Relaxed surfaces of NiCuSbSn (Pmma)

Miller indices refer to the conventional cell with roughly a = 5.1 Å, b = 4.1 Å, c = 7.0 Å. A slab's termination, or an adsorbate's site, needn't be the most stable one. Unless it was free, the lattice is the bulk crystal's, which may come from another functional.

A (011) slab (6 Cu, 6 Ni, 6 Sb and 6 Sn atoms), relaxed in RPBE:
24
Lattice="5.1847 0 0 0 8.2541 0 0 0 23.9066" pbc="T T F"
Sb 3.889 0.154 7.305
Sn 3.889 4.026 7.318
Cu 2.622 6.247 8.43
Cu 5.155 6.247 8.43
Ni 2.609 2.038 8.467
Ni 5.168 2.038 8.467
Sb 1.296 4.073 9.334
Sn 1.296 0.068 9.562
Sn 3.889 1.989 10.767
Sb 3.889 6.289 10.875
Ni 0 0 11.953
Ni 2.592 0 11.953
Cu 0 4.127 11.953
Cu 2.592 4.127 11.953
Sb 1.296 1.965 13.031
Sn 1.296 6.265 13.14
Sn 3.889 8.186 14.344
Sb 3.889 4.181 14.572
Ni 0.017 6.217 15.439
Ni 2.576 6.217 15.439
Cu 0.03 2.007 15.477
Cu 2.562 2.007 15.477
Sn 1.296 4.228 16.588
Sb 1.296 8.1 16.602

A (011) slab with H added as an adsorbate (12 Cu, 1 H, 12 Ni, 12 Sb and 12 Sn atoms), relaxed in RPBE with the first 28 atoms held:
49
Lattice="5.1847 8.2541 0 -5.1847 8.2541 0 0 0 23.9066" pbc="T T F"
Sn -1.296 4.026 6.068
Sb -1.296 8.408 6.055
Sb 3.889 8.408 6.055
Sn -1.296 12.281 6.068
Ni -0.017 2.038 7.217
Cu -2.562 6.247 7.18
Cu -0.03 6.247 7.18
Cu 2.622 6.247 7.18
Ni -2.576 10.292 7.217
Ni -0.017 10.292 7.217
Ni 2.609 10.292 7.217
Cu -0.03 14.501 7.18
Sb 1.296 4.073 8.084
Sb 1.296 12.327 8.084
Sn -3.889 8.322 8.312
Sn 1.296 8.322 8.312
Sn -1.296 10.243 9.517
Sn 3.889 10.243 9.517
Sb -1.296 6.289 9.625
Sb 3.889 6.289 9.625
Ni 0 0 10.703
Cu -2.592 4.127 10.703
Cu 0 4.127 10.703
Cu 2.592 4.127 10.703
Ni -2.592 8.254 10.703
Ni 0 8.254 10.703
Ni 2.592 8.254 10.703
Cu 0 12.381 10.703
Sb -3.882 10.219 11.779
Sb 1.293 10.219 11.78
Sn -3.864 6.268 11.917
Sn 1.27 6.268 11.917
Sn -1.297 8.206 13.045
Sn 3.887 8.179 13.099
Sb -1.299 4.203 13.274
Sb -1.299 12.406 13.309
Cu 0.014 2.034 14.191
Ni 2.562 6.193 14.178
Cu -2.629 10.217 14.247
Cu 0.035 10.218 14.242
Cu 2.578 10.287 14.199
Ni 0.026 14.447 14.177
Ni -2.583 6.252 14.318
Ni -0.014 6.252 14.317
Sn 1.31 4.201 15.316
H -1.299 6.484 15.296
Sn 1.277 12.456 15.317
Sb -4.009 8.12 15.377
Sb 1.411 8.12 15.378

A (011) slab with H added as an adsorbate (12 Cu, 1 H, 12 Ni, 12 Sb and 12 Sn atoms), relaxed in RPBE with the first 28 atoms held:
49
Lattice="5.1847 8.2541 0 -5.1847 8.2541 0 0 0 23.9066" pbc="T T F"
Sn -1.296 4.026 6.068
Sb -1.296 8.408 6.055
Sb 3.889 8.408 6.055
Sn -1.296 12.281 6.068
Ni -0.017 2.038 7.217
Cu -2.562 6.247 7.18
Cu -0.03 6.247 7.18
Cu 2.622 6.247 7.18
Ni -2.576 10.292 7.217
Ni -0.017 10.292 7.217
Ni 2.609 10.292 7.217
Cu -0.03 14.501 7.18
Sb 1.296 4.073 8.084
Sb 1.296 12.327 8.084
Sn -3.889 8.322 8.312
Sn 1.296 8.322 8.312
Sn -1.296 10.243 9.517
Sn 3.889 10.243 9.517
Sb -1.296 6.289 9.625
Sb 3.889 6.289 9.625
Ni 0 0 10.703
Cu -2.592 4.127 10.703
Cu 0 4.127 10.703
Cu 2.592 4.127 10.703
Ni -2.592 8.254 10.703
Ni 0 8.254 10.703
Ni 2.592 8.254 10.703
Cu 0 12.381 10.703
Sb -3.928 10.214 11.827
Sb 1.336 10.214 11.827
Sn -3.884 6.261 11.891
Sn 1.291 6.261 11.891
Sn 3.888 8.135 13.004
Sn -1.296 8.196 13.104
Sb -1.297 4.191 13.226
Sb -1.297 12.464 13.352
Ni -2.587 6.184 14.158
Ni -0.006 6.183 14.158
Ni 2.564 6.273 14.21
Cu -2.631 10.265 14.245
Cu 0.039 10.265 14.244
Ni 0.027 14.527 14.21
Cu 0.005 1.959 14.355
Cu 2.587 10.212 14.356
Sn 1.314 4.254 15.325
Sn 1.278 12.508 15.325
Sb -3.759 8.06 15.401
Sb 1.165 8.06 15.401
H 3.889 10.059 15.367
